Relaxed crystal structures

Ag2Mg2F7 (Fd-3m), relaxed in r2SCAN:
{"group": "Fd-3m", "origin": 2, "cell": {"a": 10.264}, "sites": [["Ag", "16c", 0, 0, 0], ["Mg", "16d", 0.5, 0.5, 0.5], ["F", "8a", 0.125, 0.125, 0.125], ["F", "48f", 0.4243, 0.125, 0.125]]}
